Relaxed point defects in GeLi2O3 (C2/m)

Each is one defect in a periodic cell, named by the atoms that it adds and removes. Nearby atoms may have rearranged, and its site needn't be the most stable one. Unless it was free, the lattice is the bulk crystal's, which may come from another functional.

One O vacancy (Ge20Li40O59), relaxed in r2SCANh:
119
Lattice="3.2595 -8.5131 4.7396 0 -17.0262 0 9.0544 4.2565 -4.7447" pbc="T T T"
Ge 9.052 -5.673 -4.728
Ge 9.056 -2.822 -4.731
Li 9.062 0.015 -4.72
Ge 9.065 2.866 -4.726
O 7.523 -11.189 -3.663
O 7.282 -8.5 -3.668
O 7.477 -5.78 -3.684
O 9.735 -4.251 -3.668
O 7.482 -2.71 -3.693
O 7.271 0.008 -3.682
O 7.488 2.736 -3.676
O 9.779 -12.772 -3.641
Li 8.228 -15.647 -2.366
Li 5.767 -14.125 -2.366
Li 8.228 -12.735 -2.369
Li 5.723 -8.488 -2.384
Li 8.233 -7.146 -2.371
Li 5.757 -5.614 -2.363
Li 8.233 -4.249 -2.355
Li 5.76 -2.883 -2.361
Li 8.22 -1.36 -2.357
Li 5.759 0.015 -2.361
Li 10.68 0.002 -2.375
Li 5.723 -11.412 -2.346
Li 8.043 -9.858 -2.27
O 11.44 -18.523 -1.052
O 9.174 -17.02 -1.05
O 6.7 -12.765 -1.053
O 8.953 -11.223 -1.056
O 11.413 -10.046 -1.067
O 4.238 -8.515 -1.061
O 9.177 -8.504 -1.072
O 4.036 -5.789 -1.052
O 6.718 -4.247 -1.055
O 4.251 -0.004 -1.056
O 6.482 -15.482 -1.042
O 11.414 -15.476 -1.047
O 3.99 -14.301 -1
O 8.951 -14.299 -1.039
O 4.026 -11.245 -1.033
O 6.488 -10.051 -1.042
O 6.5 -6.975 -1.048
O 11.425 -6.953 -1.04
O 8.966 -5.78 -1.041
O 4.041 -2.72 -1.047
O 8.978 -2.718 -1.034
O 6.51 -1.531 -1.043
Ge 4.933 -18.448 0.005
Ge 9.873 -18.447 0.009
Li 2.478 -17.043 -0.019
Li 7.385 -17.022 0.005
Ge 4.901 -15.594 0.011
Ge 9.844 -15.592 0.008
Ge 0.108 -15.524 0.04
Ge 2.356 -14.249 0.035
Ge 7.375 -14.193 0.006
Li 4.891 -12.788 0.015
Li 9.844 -12.767 0.01
Ge 2.451 -11.362 0.013
Ge 7.379 -11.347 0.014
Ge 4.912 -9.937 0.01
Ge 9.847 -9.93 -0.009
Li 2.46 -8.513 0.009
Li 7.379 -8.5 0.024
Ge 4.925 -7.087 0
Ge 9.853 -7.07 0.014
Ge 2.463 -5.677 0
Ge 7.39 -5.674 0.004
Li 4.931 -4.25 0.003
Li 9.889 -4.231 0.009
Ge 2.466 -2.83 0.006
Ge 7.399 -2.826 0.014
O 8.277 -10.042 1.048
O 3.349 -6.976 1.043
O 5.817 -5.785 1.046
O 8.071 -21.279 1.076
O 5.823 -19.743 1.057
O 3.362 -18.568 1.058
O 8.291 -18.557 1.061
O 5.606 -17.023 1.069
O 3.337 -15.53 1.083
O 8.272 -15.489 1.059
O 5.805 -14.301 1.062
O 3.092 -12.779 1.096
O 8.064 -12.766 1.068
O 0.875 -11.243 1.064
O 5.808 -11.233 1.061
O 3.343 -10.054 1.061
O 5.603 -8.516 1.053
O 8.281 -6.971 1.056
O 0.889 -5.782 1.057
O 3.144 -4.256 1.062
O 0.891 -2.718 1.057
Li 6.552 -21.32 2.402
Li 4.109 -19.916 2.364
Li 1.637 -18.408 2.371
Li 6.547 -18.393 2.383
Li 4.1 -17.04 2.377
Li 1.706 -15.777 2.405
Li 6.54 -15.661 2.374
Li 4.072 -14.134 2.368
Li 6.553 -12.771 2.378
Li 4.121 -11.383 2.379
Li 6.555 -9.866 2.379
Li 1.646 -9.846 2.379
Li 4.114 -8.479 2.4
Li 1.665 -7.136 2.4
Li 6.521 -7.135 2.399
Li 4.109 -5.634 2.353
Li 1.72 -12.624 2.478
O 4.882 -24.079 3.565
O 5.008 -21.276 3.68
O 4.826 -18.561 3.707
O 2.581 -17.021 3.693
O 4.826 -15.487 3.697
O 5.04 -12.766 3.682
O 4.838 -10.047 3.7
O 2.606 -8.472 3.73
Li 3.226 -21.222 4.642
